Relaxed structures from a DFT study of the Σ11 (113)[1-10] symmetric tilt grain boundary in CsCl-type RuAl

They can include metastable forms and reference structures, such as a clean host or a free molecule. Learned potentials proposed many of the starting structures, and made any amorphous part.

One form of the boundary (RuAl), relaxed in r2SCAN:
{"group": "Cmcm", "cell": {"a": 4.219, "b": 13.992, "c": 25.796}, "sites": [["Al", "4c", 0, 0.2746, 0.25], ["Al", "4c", 0, 0.3645, 0.75], ["Al", "8f", 0, 0.0019, 0.6952], ["Al", "8f", 0, 0.0904, 0.0863], ["Al", "8f", 0, 0.1822, 0.5174], ["Al", "8f", 0, 0.2751, 0.6177], ["Al", "8f", 0, 0.3678, 0.1549], ["Al", "8f", 0, 0.4573, 0.0545], ["Ru", "4a", 0, 0, 0], ["Ru", "4c", 0, 0.4519, 0.25], ["Ru", "8f", 0, 0.0892, 0.6047], ["Ru", "8f", 0, 0.1787, 0.1726], ["Ru", "8f", 0, 0.1858, 0.7017], ["Ru", "8f", 0, 0.2738, 0.0696], ["Ru", "8f", 0, 0.3652, 0.5335], ["Ru", "8f", 0, 0.449, 0.6461]]}

One form of the boundary (RuAl), relaxed in r2SCAN:
{"group": "Cmc2_1", "cell": {"a": 4.219, "b": 13.992, "c": 25.72}, "sites": [["Al", "4a", 0, 0.014, 0.5281], ["Al", "4a", 0, 0.0744, 0.9223], ["Al", "4a", 0, 0.1027, 0.6312], ["Al", "4a", 0, 0.1616, 0.2049], ["Al", "4a", 0, 0.1643, 0.8246], ["Al", "4a", 0, 0.1914, 0.3543], ["Al", "4a", 0, 0.1979, 0.7243], ["Al", "4a", 0, 0.2572, 0.0962], ["Al", "4a", 0, 0.2872, 0.4578], ["Al", "4a", 0, 0.3491, 0.993], ["Al", "4a", 0, 0.3802, 0.5613], ["Al", "4a", 0, 0.4371, 0.8848], ["Al", "4a", 0, 0.4659, 0.6719], ["Al", "4a", 0, 0.471, 0.2833], ["Ru", "4a", 0, 0.0153, 0.7281], ["Ru", "4a", 0, 0.0176, 0.3322], ["Ru", "4a", 0, 0.077, 0.1171], ["Ru", "4a", 0, 0.1047, 0.4402], ["Ru", "4a", 0, 0.1664, 0.0095], ["Ru", "4a", 0, 0.1964, 0.5449], ["Ru", "4a", 0, 0.2588, 0.9057], ["Ru", "4a", 0, 0.2899, 0.6473], ["Ru", "4a", 0, 0.2912, 0.2747], ["Ru", "4a", 0, 0.3497, 0.78], ["Ru", "4a", 0, 0.3538, 0.1818], ["Ru", "4a", 0, 0.3806, 0.3711], ["Ru", "4a", 0, 0.4402, 0.0805], ["Ru", "4a", 0, 0.4705, 0.4744]]}

One form of the boundary (RuAl), relaxed in r2SCAN:
{"group": "Cmc2_1", "cell": {"a": 4.219, "b": 13.992, "c": 25.719}, "sites": [["Al", "4a", 0, 0.0291, 0.7177], ["Al", "4a", 0, 0.0344, 0.3291], ["Al", "4a", 0, 0.0627, 0.1162], ["Al", "4a", 0, 0.1201, 0.4397], ["Al", "4a", 0, 0.1506, 0.008], ["Al", "4a", 0, 0.2131, 0.5432], ["Al", "4a", 0, 0.2425, 0.9048], ["Al", "4a", 0, 0.3023, 0.2767], ["Al", "4a", 0, 0.3089, 0.6467], ["Al", "4a", 0, 0.3354, 0.1763], ["Al", "4a", 0, 0.3382, 0.7962], ["Al", "4a", 0, 0.3976, 0.3698], ["Al", "4a", 0, 0.4253, 0.0787], ["Al", "4a", 0, 0.4863, 0.4729], ["Ru", "4a", 0, 0.0298, 0.5266], ["Ru", "4a", 0, 0.0595, 0.9205], ["Ru", "4a", 0, 0.1196, 0.6299], ["Ru", "4a", 0, 0.1459, 0.8191], ["Ru", "4a", 0, 0.1503, 0.2211], ["Ru", "4a", 0, 0.209, 0.7263], ["Ru", "4a", 0, 0.2104, 0.3537], ["Ru", "4a", 0, 0.241, 0.0953], ["Ru", "4a", 0, 0.3039, 0.4561], ["Ru", "4a", 0, 0.3333, 0.9915], ["Ru", "4a", 0, 0.3955, 0.5608], ["Ru", "4a", 0, 0.4227, 0.884], ["Ru", "4a", 0, 0.4827, 0.6688], ["Ru", "4a", 0, 0.485, 0.2729]]}

One form of the boundary (56 Al and 56 Ru atoms), relaxed in r2SCAN:
112
Lattice="8.4373 0 0 -2.1093 6.9958 0 0 0 25.9764" pbc="T T T"
Al -0.003 1.908 0.214
Al 4.217 1.884 0.166
Ru 2.107 6.371 0.679
Ru 6.327 6.354 0.65
Al 2.091 3.837 1.097
Al 6.358 3.809 1.067
Ru 2.114 1.275 1.55
Ru 6.318 1.27 1.562
Al -0.002 5.782 2.003
Al 4.215 5.771 1.998
Ru 4.237 3.214 2.379
Ru 0.002 3.219 2.496
Al -0.014 0.662 2.878
Al 4.205 0.679 2.969
Ru 2.135 5.187 3.401
Ru 6.303 5.157 3.359
Al 2.221 2.566 3.616
Al 6.233 2.475 3.676
Ru 6.382 0.032 4.484
Ru 2.003 0.192 4.464
Al 4.204 4.366 4.52
Al 0.009 4.697 4.484
Al -0.16 1.641 5.797
Ru 4.194 1.945 5.797
Ru 1.622 3.334 5.797
Ru 6.594 3.616 5.797
Ru 6.295 6.084 5.797
Al 2.06 6.277 5.797
Ru 6.382 0.032 7.109
Ru 2.003 0.192 7.129
Al 4.204 4.366 7.074
Al 0.009 4.697 7.11
Al 6.233 2.475 7.917
Al 2.221 2.566 7.978
Ru 2.135 5.187 8.192
Ru 6.303 5.157 8.234
Al 4.205 0.679 8.624
Al -0.014 0.662 8.715
Ru 0.002 3.219 9.098
Ru 4.237 3.214 9.214
Al -0.002 5.782 9.59
Al 4.215 5.771 9.595
Ru 2.114 1.275 10.043
Ru 6.318 1.27 10.032
Al 2.091 3.837 10.496
Al 6.358 3.809 10.526
Ru 2.107 6.371 10.915
Ru 6.327 6.354 10.943
Al -0.003 1.908 11.379
Al 4.217 1.884 11.427
Ru 4.221 4.447 11.841
Ru 0.004 4.454 11.831
Al 2.108 0 12.296
Al 6.329 0 12.286
Ru 2.107 2.548 12.74
Ru 6.324 2.541 12.75
Al 2.111 5.111 13.155
Al 6.331 5.087 13.202
Ru 0.001 0.641 13.638
Ru 4.221 0.625 13.667
Al -0.03 3.187 14.056
Al 4.237 3.159 14.085
Ru 0.01 5.726 14.55
Ru 4.214 5.721 14.539
Al 2.113 1.225 14.986
Al 6.33 1.214 14.991
Ru 2.091 3.782 15.367
Ru 6.326 3.777 15.484
Al 6.342 6.334 15.867
Al 2.123 6.317 15.958
Ru 0.024 1.839 16.348
Ru 4.193 1.809 16.389
Al 4.107 4.429 16.604
Al 0.095 4.521 16.664
Al 6.319 2.299 17.472
Al 2.124 2.63 17.508
Ru 4.325 6.804 17.452
Ru -0.054 6.964 17.473
Al 4.268 0.719 18.785
Ru 0.033 0.912 18.785
Ru -0.267 3.38 18.785
Ru 4.706 3.662 18.785
Ru 2.134 5.051 18.785
Al 6.488 5.355 18.785
Al 6.319 2.299 20.098
Al 2.124 2.63 20.062
Ru 4.325 6.804 20.118
Ru -0.054 6.964 20.097
Al 0.095 4.521 20.905
Al 4.107 4.429 20.966
Ru 0.024 1.839 21.222
Ru 4.193 1.809 21.18
Al 2.123 6.317 21.612
Al 6.342 6.334 21.703
Ru 6.326 3.777 22.086
Ru 2.091 3.782 22.203
Al 2.113 1.225 22.584
Al 6.33 1.214 22.579
Ru 0.01 5.726 23.02
Ru 4.214 5.721 23.031
Al -0.03 3.187 23.514
Al 4.237 3.159 23.484
Ru 0.001 0.641 23.931
Ru 4.221 0.625 23.903
Al 2.111 5.111 24.415
Al 6.331 5.087 24.367
Ru 2.107 2.548 24.83
Ru 6.324 2.541 24.819
Al 2.108 0 25.274
Al 6.329 0 25.284
Ru 4.221 4.447 25.728
Ru 0.004 4.454 25.739

One form of the boundary (54 Al and 54 Ru atoms), relaxed in r2SCAN:
108
Lattice="8.4373 0 0 -2.1093 6.9958 0 0 0 25.1108" pbc="T T T"
Ru 0.004 6.127 0.427
Ru 4.228 6.132 0.452
Al 0.005 3.576 0.879
Al 4.224 3.567 0.868
Ru 0.004 1.043 1.377
Ru 4.224 1.046 1.369
Al 2.109 5.509 1.731
Al 6.344 5.509 1.736
Ru 2.11 2.912 2.2
Ru 6.337 2.907 2.198
Al 2.109 0.466 2.756
Al 6.334 0.466 2.759
Ru 0.017 4.93 3.095
Ru 4.22 4.937 3.085
Al -0.001 2.325 3.678
Al 4.226 2.333 3.656
Al 2.123 4.197 4.148
Al 6.336 4.212 4.126
Ru 2.11 6.785 4.075
Ru 6.331 6.752 4.109
Ru 2.134 1.887 5.281
Ru 6.296 2.002 5.367
Al 0.035 6.283 5.385
Al 4.182 6.305 5.383
Ru 2.097 4.655 6.42
Al 6.317 4.719 6.527
Ru -0.007 0.183 6.681
Ru 4.219 0.247 6.701
Al 0.009 2.747 6.871
Al 4.193 2.828 6.879
Ru 0.029 5.301 7.672
Ru 4.175 5.331 7.673
Al 2.094 0.88 7.948
Al 6.335 0.907 7.978
Ru 2.1 3.372 8.511
Ru 6.326 3.392 8.473
Al 2.104 6.033 9.001
Al 6.32 6.015 9.021
Ru 0.034 1.583 9.317
Ru 4.173 1.578 9.305
Al -0.029 4.062 9.89
Al 4.236 4.066 9.884
Ru -0.007 6.627 10.286
Ru 4.214 6.641 10.289
Al 6.322 2.15 10.731
Al 2.104 2.125 10.81
Ru 2.105 4.695 11.168
Ru 6.322 4.7 11.206
Al -0.002 0.254 11.635
Al 4.208 0.253 11.64
Ru -0.012 2.788 12.09
Ru 4.221 2.79 12.087
Al 0.002 5.346 12.519
Al 4.207 5.348 12.521
Ru 2.1 0.864 13.007
Ru 6.324 0.869 12.982
Al 2.104 3.428 13.423
Al 6.323 3.419 13.435
Ru 2.104 5.949 13.925
Ru 6.324 5.953 13.932
Al -0.016 1.487 14.292
Al 4.219 1.486 14.286
Ru -0.01 4.089 14.753
Ru 4.218 4.084 14.756
Al -0.006 6.53 15.314
Al 4.219 6.53 15.311
Ru 2.108 2.059 15.64
Ru 6.311 2.066 15.65
Al 2.101 4.663 16.211
Al 6.329 4.671 16.234
Ru 4.218 0.211 16.63
Ru -0.003 0.244 16.665
Al -0.008 2.784 16.681
Al 4.205 2.799 16.704
Ru 4.194 5.109 17.836
Al 2.146 0.691 17.938
Al 6.293 0.713 17.94
Ru 0.032 4.994 17.922
Ru 4.231 2.341 18.975
Al 0.011 2.277 19.082
Ru 6.335 6.813 19.236
Ru 2.109 6.748 19.257
Al 2.135 4.168 19.434
Al 6.319 4.249 19.427
Ru 2.153 1.665 20.228
Ru 6.299 1.695 20.227
Al -0.007 6.089 20.534
Al 4.234 6.116 20.503
Ru 0.002 3.604 21.028
Ru 4.228 3.624 21.066
Al 0.008 0.981 21.576
Al 4.224 0.963 21.556
Ru 2.155 5.418 21.861
Ru 6.294 5.413 21.873
Al 2.092 2.93 22.439
Al 6.357 2.933 22.446
Ru 2.114 0.355 22.845
Ru 6.335 0.369 22.842
Al 0.006 4.846 23.287
Al 4.224 4.871 23.366
Ru 4.223 2.301 23.723
Ru 0.006 2.296 23.761
Al 2.12 6.743 24.195
Al 6.33 6.742 24.19
Ru 2.107 4.206 24.642
Ru 6.34 4.208 24.646
Al 2.121 1.648 25.077
Al 6.326 1.649 25.075

The cleaved cell (28 Al and 28 Ru atoms, net moment 2.1 μB), relaxed in r2SCAN with forces of up to 0.16 eV/Å left:
56
Lattice="4.2186 0 0 2.1093 6.9958 0 0 0 38.7958" pbc="T T F"
Al 4.22 3.956 7.101
Ru 4.22 6.421 7.47
Al 2.11 1.957 7.924
Ru 2.11 4.516 8.197
Al 2.11 6.994 8.786
Ru 4.22 2.533 9.135
Al 4.22 5.115 9.644
Ru 2.11 0.655 10.1
Al 2.11 3.195 10.491
Ru 2.11 5.714 11.005
Al 4.22 1.281 11.427
Ru 4.22 3.827 11.858
Al 4.22 6.379 12.322
Ru 2.11 1.915 12.776
Al 2.11 4.439 13.238
Ru 4.22 0.005 13.673
Al 4.22 2.552 14.113
Ru 4.22 5.102 14.552
Al 2.11 0.608 15.053
Ru 2.11 3.163 15.472
Al 2.11 5.727 15.906
Ru 4.22 1.243 16.364
Al 4.22 3.845 16.725
Ru 4.22 6.29 17.432
Al 2.11 1.846 17.666
Ru 2.11 4.487 18.137
Al 4.22 0.01 18.701
Ru 4.22 2.579 18.88
Ru 2.11 0.664 20.121
Al 2.11 3.143 20.125
Al 4.22 5.089 20.066
Ru 4.22 2.6 21.372
Al 4.22 0.025 21.525
Ru 2.11 4.5 22.113
Al 2.11 1.846 22.577
Ru 4.22 6.274 22.783
Al 4.22 3.845 23.539
Ru 4.22 1.234 23.863
Al 2.11 5.724 24.351
Ru 2.11 3.16 24.774
Al 2.11 0.583 25.152
Ru 4.22 5.103 25.714
Al 4.22 2.546 26.112
Ru 2.11 6.995 26.587
Al 2.11 4.46 27.007
Ru 2.11 1.863 27.402
Al 4.22 6.39 27.994
Ru 4.22 3.846 28.365
Al 4.22 1.279 28.811
Ru 2.11 5.72 29.334
Al 2.11 3.158 29.447
Ru 2.11 0.746 30.313
Al 4.22 5.237 30.599
Ru 4.22 2.746 31.087
Al 4.22 0.131 31.39
Ru 2.11 3.804 31.695

The cleaved cell (28 Al and 28 Ru atoms, net moment 4.7 μB), relaxed in r2SCAN:
56
Lattice="4.2186 0 0 2.1093 6.9958 0 0 0 38.7958" pbc="T T F"
Ru 2.11 5.926 6.841
Al 4.22 3.905 7.603
Ru 4.22 6.371 7.95
Al 2.11 1.895 8.509
Ru 2.11 4.451 8.808
Al 4.22 0.067 9.362
Ru 4.22 2.575 9.711
Al 4.22 5.087 10.27
Ru 2.11 0.627 10.658
Al 2.11 3.139 11.158
Ru 2.11 5.692 11.537
Al 4.22 1.256 12.01
Ru 4.22 3.784 12.475
Al 4.22 6.332 12.895
Ru 2.11 1.864 13.391
Al 2.11 4.419 13.805
Ru 2.11 6.968 14.261
Al 4.22 2.513 14.713
Ru 4.22 5.071 15.14
Al 2.11 0.568 15.659
Ru 2.11 3.136 16.058
Al 2.11 5.7 16.486
Ru 4.22 1.21 16.964
Al 4.22 3.809 17.303
Ru 4.22 6.246 18.038
Al 2.11 1.815 18.258
Ru 2.11 4.462 18.717
Al 2.11 6.993 19.303
Ru 4.22 2.573 19.47
Ru 2.11 0.642 20.715
Al 2.11 3.125 20.722
Al 4.22 5.067 20.704
Ru 4.22 2.569 21.97
Al 2.11 6.993 22.126
Ru 2.11 4.463 22.725
Al 2.11 1.804 23.177
Ru 4.22 6.225 23.378
Al 4.22 3.796 24.14
Ru 4.22 1.197 24.469
Al 2.11 5.691 24.952
Ru 2.11 3.12 25.384
Al 2.11 0.548 25.758
Ru 4.22 5.066 26.301
Al 4.22 2.51 26.717
Ru 2.11 6.959 27.173
Al 2.11 4.409 27.621
Ru 2.11 1.844 28.022
Al 4.22 6.335 28.569
Ru 4.22 3.784 28.963
Al 4.22 1.237 29.385
Ru 2.11 5.666 29.923
Al 2.11 3.13 30.23
Ru 2.11 0.662 30.857
Al 4.22 5.103 31.133
Ru 4.22 2.563 31.551
Al 4.22 0.095 31.955
